Relaxed structures: Cmcm InI(010) on P3221 SiO2(01-11)

3 cells of InI(010) on 2 of SiO2(01-11), with [100] along [2-1-10]; the film is strained by +0.5% and −3.2% in the plane and +0.8% along its normal. The learned potential PET-MAD placed the film on the substrate, for up to three pairs of terminations. DFT then relaxed up to 6 Å on each side of the interface, with the rest of the substrate held and the rest of the film rigid, and the same atoms of each slab alone.

The interface (24 I, 24 In, 72 O and 36 Si atoms), relaxed in r2SCAN+rVV10:
156
Lattice="4.874 0 0 0 13.6808 0 0 0 57.6" pbc="T T F"
O 3.545 5.478 6.554
O 1.108 12.318 6.554
O 1.809 3.472 7.353
O 4.245 10.313 7.353
Si 2.731 4.816 7.668
Si 0.294 11.656 7.668
O 4.761 1.616 7.818
O 2.324 8.456 7.818
Si 1.31 2.265 8.239
Si 3.747 9.106 8.239
O 2.303 0.99 8.367
O 4.74 7.83 8.367
Si 3.807 0.562 8.524
O 1.646 5.864 8.457
Si 1.37 7.403 8.524
O 4.083 12.705 8.457
O 3.58 4.306 9.026
O 1.143 11.146 9.026
O 1.1 2.708 9.799
O 3.537 9.549 9.799
O 4.152 0.84 10.47
O 1.715 7.68 10.47
Si 3.594 4.703 10.557
Si 1.157 11.543 10.557
O 4.586 5.973 10.841
O 2.149 12.813 10.841
Si 0.173 2.236 10.991
Si 2.61 9.077 10.991
O 2.179 5.136 11.192
O 4.616 11.976 11.192
O 4.017 3.386 11.42
Si 1.16 6.329 11.412
O 1.58 10.226 11.42
Si 3.597 13.17 11.412
O 1.107 1.922 12.247
O 3.544 8.762 12.247
O 1.107 6.646 12.987
O 3.544 13.487 12.987
Si 1.132 2.183 13.842
Si 3.569 9.024 13.842
O 4.112 5.115 13.991
O 1.675 11.955 13.991
O 2.092 3.444 14.163
O 4.529 10.285 14.163
Si 0.173 6.402 14.278
Si 2.61 13.242 14.278
O 4.529 2.519 14.393
O 2.092 9.36 14.393
O 1.675 0.849 14.565
O 4.112 7.689 14.565
Si 3.569 3.78 14.713
Si 1.132 10.621 14.713
O 1.107 6.158 15.568
O 3.544 12.998 15.568
O 3.544 4.042 16.309
O 1.107 10.882 16.309
Si 1.132 6.419 17.164
Si 3.569 13.259 17.164
O 1.675 2.51 17.312
O 4.112 9.351 17.312
O 4.529 0.84 17.484
O 2.092 7.68 17.484
Si 2.61 3.797 17.599
Si 0.173 10.638 17.599
O 4.529 6.755 17.714
O 2.092 13.595 17.714
O 1.675 5.085 17.887
O 4.112 11.925 17.887
Si 1.132 1.176 18.035
Si 3.569 8.016 18.035
O 3.544 3.553 18.89
O 1.107 10.393 18.89
O 1.107 1.437 19.631
O 3.544 8.277 19.631
Si 3.603 3.817 20.489
Si 1.091 10.653 20.487
O 4.009 13.572 20.474
O 1.709 6.75 20.676
Si 0.1 1.132 20.848
O 4.579 5.064 20.833
O 2.038 11.912 20.807
Si 2.62 8.057 20.938
O 2.132 4.159 21.044
O 4.479 10.992 21.015
O 4.12 2.46 21.193
O 1.649 9.321 21.213
Si 3.522 12.272 21.312
Si 1.178 5.409 21.399
O 0.954 0.715 22.139
O 3.556 7.861 22.247
O 3.537 12.62 22.883
O 1.195 5.686 22.999
O 2.15 2.442 23.616
Si 1.127 1.179 23.665
O 4.087 4.221 23.744
Si 3.675 8.082 23.841
O 1.771 11.071 23.982
O 4.675 9.322 24.149
O 4.601 1.673 24.32
Si 0.228 5.387 24.27
Si 2.737 12.38 24.281
Si 3.506 2.861 24.399
O 2.241 8.473 24.498
O 1.736 13.653 24.522
O 4.216 6.739 24.555
Si 1.252 9.743 24.688
O 3.683 12.171 25.521
O 0.953 4.996 25.647
In 2.303 3.539 26.517
I 1.132 10.175 27.149
In 0.5 6.77 27.456
In 3.466 12.646 27.571
I 0.697 1.603 27.736
I 2.974 4.991 28.79
In 3.156 0.72 30.519
I 0.627 7.657 30.997
I 0.713 12.055 31.029
I 0.669 3.02 31.587
In 3.345 9.883 32.017
In 3.433 5.3 32.144
In 3.008 3.063 34.463
In 3.008 7.624 34.463
In 3.008 12.184 34.463
I 0.569 0.783 35.078
I 0.569 5.343 35.078
I 0.569 9.904 35.078
I 3.005 3.065 37.688
I 3.005 7.625 37.688
I 3.005 12.186 37.688
In 0.571 0.781 38.304
In 0.571 5.341 38.304
In 0.571 9.901 38.304
In 0.571 3.063 40.83
In 0.571 7.624 40.83
In 0.571 12.184 40.83
I 3.006 0.783 41.446
I 3.006 5.343 41.446
I 3.006 9.904 41.446
I 0.568 3.065 44.055
I 0.568 7.625 44.055
I 0.568 12.186 44.055
In 3.008 0.781 44.672
In 3.008 5.341 44.672
In 3.008 9.901 44.672
In 2.99 3.061 47.174
In 2.99 7.621 47.174
In 2.99 12.181 47.174
I 0.565 0.787 47.8
I 0.565 5.347 47.8
I 0.565 9.908 47.8
I 2.999 3.073 50.401
I 2.999 7.633 50.401
I 2.999 12.194 50.401
In 0.564 0.786 51.029
In 0.564 5.346 51.029
In 0.564 9.906 51.029

The strained slab of Cmcm InI(010) alone (24 I and 24 In atoms), relaxed in r2SCAN+rVV10:
48
Lattice="4.874 0 0 0 13.6808 0 0 0 36" pbc="T T F"
In 0.579 3.039 6.54
In 0.579 7.599 6.545
In 0.572 12.159 6.548
I 3.007 0.769 7.163
I 3.01 5.327 7.162
I 3.01 9.89 7.163
I 0.578 3.051 9.762
I 0.575 7.61 9.768
I 0.576 12.174 9.775
In 3.02 0.771 10.388
In 3.02 5.328 10.386
In 3.016 9.888 10.388
In 3.011 3.047 12.894
In 3.011 7.608 12.894
In 3.011 12.168 12.894
I 0.572 0.767 13.51
I 0.572 5.327 13.51
I 0.572 9.888 13.51
I 3.008 3.049 16.119
I 3.008 7.609 16.119
I 3.008 12.17 16.119
In 0.574 0.765 16.736
In 0.574 5.325 16.736
In 0.574 9.885 16.736
In 0.574 3.047 19.261
In 0.574 7.608 19.261
In 0.574 12.168 19.261
I 3.009 0.767 19.877
I 3.009 5.327 19.877
I 3.009 9.888 19.877
I 0.571 3.049 22.487
I 0.571 7.609 22.487
I 0.571 12.17 22.487
In 3.011 0.765 23.103
In 3.011 5.325 23.103
In 3.011 9.885 23.103
In 2.992 3.045 25.605
In 2.992 7.605 25.605
In 2.992 12.165 25.605
I 0.568 0.771 26.231
I 0.568 5.331 26.231
I 0.568 9.892 26.231
I 3.002 3.057 28.833
I 3.002 7.617 28.833
I 3.002 12.178 28.833
In 0.567 0.77 29.46
In 0.567 5.33 29.46
In 0.567 9.89 29.46
